Relaxed structures from a DFT study of an O vacancy holding one H in amorphous In-Ga oxide (In:Ga = 1:1)

They can include metastable forms and reference structures, such as a clean host or a free molecule. Learned potentials proposed many of the starting structures, and made any amorphous part.

A periodic cell (Ga36HIn36O107, charge +1), relaxed in r2SCAN:
180
Lattice="13.2129 0 0 0 13.2129 0 0 0 13.2129" pbc="T T T"
O 3.15 7.87 0.012
O 11.879 11.626 0.02
O 2.021 10.886 0.114
O 1.395 3.388 0.241
In 5.867 5.596 0.192
O 5.821 0.111 0.262
Ga 0.157 4.803 0.313
O 8.918 11.923 0.252
In 8.29 8.412 0.422
Ga 12.63 0.072 0.513
In 4.716 2.023 0.529
O 2.819 0.832 0.596
O 11.101 1.274 0.647
O 6.345 3.416 0.657
In 9.878 5.398 0.681
O 10.262 7.5 0.759
In 0.04 10.189 0.907
Ga 2.97 6.297 0.955
In 3.222 9.544 1.245
O 11.819 4.775 1.405
O 1.296 5.842 1.518
O 7.054 7.121 1.56
Ga 2.413 12.483 1.567
O 3.718 3.418 1.788
O 0.536 12.216 1.843
Ga 6.673 0.059 1.889
O 8.266 1.171 1.872
O 4.6 6.034 1.927
O 0.05 1.441 1.964
In 11.727 2.809 2.026
O 9.058 9.574 1.967
Ga 8.998 11.402 2.004
In 1.943 2.404 2.052
O 3.813 11.431 2.167
O 8.899 4.574 2.334
O 1.395 9.226 2.329
Ga 10.497 8.456 2.37
In 7.353 3.087 2.468
O 5.64 1.364 2.674
Ga 5.643 7.409 2.739
O 4.59 8.849 2.679
O 11.921 9.55 2.673
O 7.335 11.863 2.844
O 10.258 12.288 3.034
O 2.439 0.49 3.247
Ga 4.2 4.334 3.313
Ga 1.082 5.386 3.293
O 0.586 3.623 3.501
O 9.985 7.174 3.534
In 0.359 0.31 3.728
O 6.046 4.285 3.675
In 8.253 6.018 3.691
In 9.338 0.85 3.789
O 10.827 2.313 3.777
In 4.748 10.605 3.824
O 2.865 5.557 3.917
O 13.095 6.581 3.938
In 0.515 8.608 4.09
In 4.314 0.967 4.249
O 6.508 6.998 4.343
In 11.268 10.812 4.279
O 8.284 2.759 4.397
O 3.399 2.867 4.357
O 6.443 9.76 4.717
O 9.393 10.348 4.893
O 12.709 12.108 4.94
In 11.293 6.399 4.969
In 7.502 11.516 5.114
O 5.206 12.418 5.064
Ga 10.085 3.37 5.188
O 9.388 5.171 5.335
O 11.893 8.68 5.294
O 2.019 7.633 5.435
O 8.489 0.046 5.478
O 0.122 1.501 5.459
Ga 0.277 3.336 5.466
In 6.654 3.612 5.589
O 11.861 4.355 5.611
O 3.702 10.324 5.571
Ga 2.72 5.925 5.796
Ga 6.594 8.27 5.757
O 0.958 10.067 5.796
O 5.124 2.092 6.06
O 4.548 4.838 6.105
Ga 3.509 3.233 6.185
O 1.788 4.278 6.174
O 8.357 7.917 6.333
Ga 2.495 9.193 6.282
Ga 0.718 11.776 6.372
O 10.274 2.048 6.536
Ga 9.169 9.57 6.52
Ga 4.193 11.822 6.647
O 2.387 12.64 6.634
O 7.51 2.273 6.999
O 7.751 10.591 7.037
O 7.137 5.064 7.115
O 11.109 6.769 7.105
Ga 11.986 8.483 7.143
Ga 8.866 0.809 7.199
O 5.474 7.79 7.171
In 12.07 1.121 7.287
Ga 5.101 5.968 7.506
In 8.905 6.266 7.46
Ga 5.927 1.282 7.613
O 13.087 3.044 7.615
O 3.102 6.251 7.63
O 10.626 9.701 7.653
In 11.886 4.785 7.835
O 13.013 12.483 7.772
O 4.509 0.117 7.852
O 3.012 2.519 7.876
O 10.274 12.895 7.875
O 2.885 8.874 8.024
O 4.959 10.773 7.977
Ga 2.76 0.631 8.082
O 7.246 13.201 8.143
O 0.206 8.563 8.21
Ga 1.735 7.372 8.41
O 9.857 4.666 8.489
O 0.558 5.753 8.528
Ga 4.686 9.046 8.55
In 7.938 3.57 8.578
In 1.577 3.862 8.691
Ga 10.407 11.279 8.713
In 6.851 11.232 8.832
O 8.928 1.738 9.079
O 5.529 5.4 9.177
O 6.064 2.303 9.287
O 8.143 6.957 9.494
O 1.853 0.379 9.603
O 12.074 1.172 9.611
O 6.327 9.261 9.644
O 8.888 10.772 9.68
In 0.048 12.556 9.932
O 12.062 4.566 10.015
Ga 10.332 1.308 10.136
In 4.684 3.619 10.138
O 11.648 11.084 10.113
O 2.971 4.827 10.183
In 7.421 0.776 10.27
O 1.518 7.462 10.287
In 8.419 8.84 10.285
Ga 6.821 5.936 10.433
Ga 13.193 6.094 10.391
O 11.929 7.477 10.394
O 3.931 8.85 10.449
In 13.152 9.175 10.376
O 1.168 10.796 10.36
O 8.25 4.428 10.482
Ga 10.219 4.621 10.552
O 1.354 2.885 10.651
O 6.527 12.227 10.754
O 10.43 2.828 11.221
In 3.319 6.889 11.24
O 9.657 13.169 11.183
In 12.616 2.599 11.268
Ga 5.604 8.964 11.432
In 2.908 10.633 11.395
O 3.707 12.569 11.434
O 5.975 4.476 11.523
In 2.34 0.959 11.619
O 5.667 7.031 11.617
O 3.789 2.551 11.824
O 9.897 9.072 11.821
Ga 2.322 4.035 11.903
O 0.809 5.488 11.944
In 10.305 11.198 11.889
O 0.231 0.567 12.048
O 7.782 1.857 12.046
O 10.576 5.857 11.961
Ga 11.186 7.726 12.139
O 7.318 9.172 12.088
Ga 7.518 3.652 12.168
Ga 5.346 12.121 12.154
O 4.823 10.337 12.507
O 12.665 8.839 12.561
O 3.561 5.316 12.709
H 12.304 3.534 12.75
O 7.999 5.292 12.945
In 9.24 0.782 13.14

A periodic cell (Ga36HIn36O107, charge +1), relaxed in HSE06:
180
Lattice="13.2129 0 0 0 13.2129 0 0 0 13.2129" pbc="T T T"
O 11.89 11.62 0.027
O 3.162 7.856 0.052
O 2.02 10.837 0.135
O 1.411 3.396 0.238
In 5.898 5.623 0.166
O 5.812 0.121 0.26
Ga 0.168 4.795 0.321
O 8.93 11.919 0.253
In 8.28 8.47 0.409
Ga 12.641 0.067 0.504
In 4.706 2.032 0.529
O 2.821 0.824 0.601
O 11.089 1.241 0.649
O 6.331 3.414 0.65
In 9.865 5.426 0.687
O 10.222 7.524 0.765
In 0.028 10.19 0.921
Ga 2.991 6.261 0.959
In 3.169 9.507 1.308
O 11.8 4.742 1.368
O 6.959 7.195 1.409
O 1.308 5.83 1.517
Ga 2.416 12.483 1.582
O 3.707 3.394 1.811
O 0.543 12.227 1.831
Ga 6.666 0.081 1.885
O 8.253 1.196 1.867
O 4.618 6.003 1.917
O 0.041 1.442 1.969
In 1.932 2.393 2.028
In 11.706 2.782 1.983
O 9.026 9.586 1.979
Ga 8.981 11.415 2.004
O 3.775 11.396 2.196
O 8.843 4.635 2.331
Ga 10.465 8.469 2.384
O 1.342 9.223 2.359
In 7.335 3.119 2.464
O 5.63 1.367 2.677
Ga 5.646 7.407 2.694
O 4.561 8.826 2.719
O 11.879 9.574 2.679
O 7.327 11.883 2.836
O 10.224 12.313 3.04
O 2.437 0.503 3.246
Ga 4.197 4.31 3.331
Ga 1.097 5.376 3.289
O 0.614 3.617 3.499
O 10.011 7.172 3.55
In 0.374 0.331 3.732
O 10.811 2.33 3.744
O 6.03 4.256 3.712
In 9.315 0.881 3.78
In 8.308 6.007 3.771
In 4.734 10.595 3.841
O 2.872 5.548 3.916
O 13.114 6.564 3.941
In 0.509 8.592 4.124
In 4.316 0.98 4.249
In 11.261 10.862 4.246
O 6.567 7.026 4.279
O 8.293 2.782 4.385
O 3.406 2.858 4.389
O 6.434 9.771 4.73
O 9.423 10.34 4.891
O 12.742 12.096 4.905
In 11.328 6.403 4.988
O 5.171 12.428 5.048
In 7.53 11.502 5.094
Ga 10.124 3.367 5.188
O 9.454 5.167 5.339
O 11.917 8.627 5.314
Ga 0.293 3.338 5.45
O 2.03 7.638 5.431
O 8.483 0.043 5.453
O 0.104 1.509 5.456
In 6.681 3.588 5.606
O 11.889 4.351 5.625
O 3.684 10.331 5.575
Ga 6.6 8.259 5.741
Ga 2.704 5.922 5.788
O 0.946 10.058 5.83
O 5.139 2.118 6.081
O 4.527 4.869 6.127
Ga 3.521 3.244 6.203
O 1.785 4.282 6.172
O 8.355 7.909 6.341
Ga 2.492 9.193 6.292
Ga 0.715 11.776 6.369
O 10.284 2.037 6.526
Ga 9.177 9.561 6.515
Ga 4.185 11.835 6.637
O 2.377 12.637 6.643
O 7.526 2.241 7.006
O 7.77 10.6 7.015
O 7.235 5.007 7.104
O 11.115 6.757 7.125
O 5.464 7.792 7.149
Ga 8.867 0.787 7.186
Ga 11.99 8.47 7.162
In 12.071 1.136 7.298
Ga 5.001 6.009 7.531
In 8.923 6.264 7.48
Ga 5.93 1.283 7.619
O 13.085 3.041 7.644
O 3.066 6.271 7.63
O 10.633 9.697 7.642
O 4.501 0.13 7.834
O 13.014 12.505 7.759
O 2.986 2.514 7.865
In 11.899 4.779 7.851
O 10.273 12.881 7.851
O 2.889 8.871 8.029
O 4.969 10.789 7.957
Ga 2.755 0.631 8.082
O 7.244 13.196 8.141
O 0.203 8.551 8.238
Ga 1.725 7.378 8.438
O 9.882 4.669 8.505
Ga 4.682 9.076 8.546
In 7.983 3.554 8.561
O 0.562 5.74 8.554
In 1.572 3.848 8.707
Ga 10.406 11.276 8.706
In 6.858 11.234 8.81
O 8.933 1.718 9.089
O 5.549 5.379 9.134
O 6.062 2.301 9.29
O 8.148 6.972 9.487
O 1.854 0.372 9.606
O 12.066 1.158 9.621
O 6.316 9.273 9.621
O 8.877 10.757 9.639
In 0.056 12.549 9.915
O 12.061 4.57 10.033
In 4.698 3.621 10.147
O 11.646 11.098 10.105
Ga 10.33 1.305 10.157
O 2.985 4.803 10.167
In 7.407 0.79 10.256
O 1.528 7.454 10.311
In 8.419 8.85 10.274
Ga 6.819 5.936 10.396
Ga 13.188 6.088 10.402
O 11.948 7.486 10.417
In 13.169 9.169 10.408
O 1.163 10.794 10.398
O 8.246 4.429 10.462
O 3.92 8.863 10.457
Ga 10.22 4.625 10.563
O 1.35 2.88 10.652
O 6.518 12.251 10.732
O 10.437 2.833 11.216
O 9.681 13.158 11.202
In 12.617 2.598 11.256
In 3.323 6.916 11.268
Ga 5.606 8.977 11.41
In 2.909 10.636 11.43
O 5.984 4.49 11.513
O 3.691 12.569 11.452
In 2.338 0.957 11.62
O 5.661 7.034 11.572
O 3.787 2.545 11.822
O 9.902 9.098 11.806
Ga 2.322 4.035 11.888
O 0.797 5.465 11.945
In 10.338 11.207 11.895
O 7.801 1.855 12.03
O 10.565 5.877 11.969
O 7.325 9.166 12.048
O 0.243 0.565 12.05
Ga 11.174 7.741 12.141
Ga 5.347 12.137 12.137
Ga 7.516 3.644 12.152
O 4.847 10.356 12.473
O 12.652 8.844 12.58
O 3.557 5.322 12.684
H 12.319 3.439 12.787
O 8.015 5.247 12.947
In 9.23 0.769 13.139
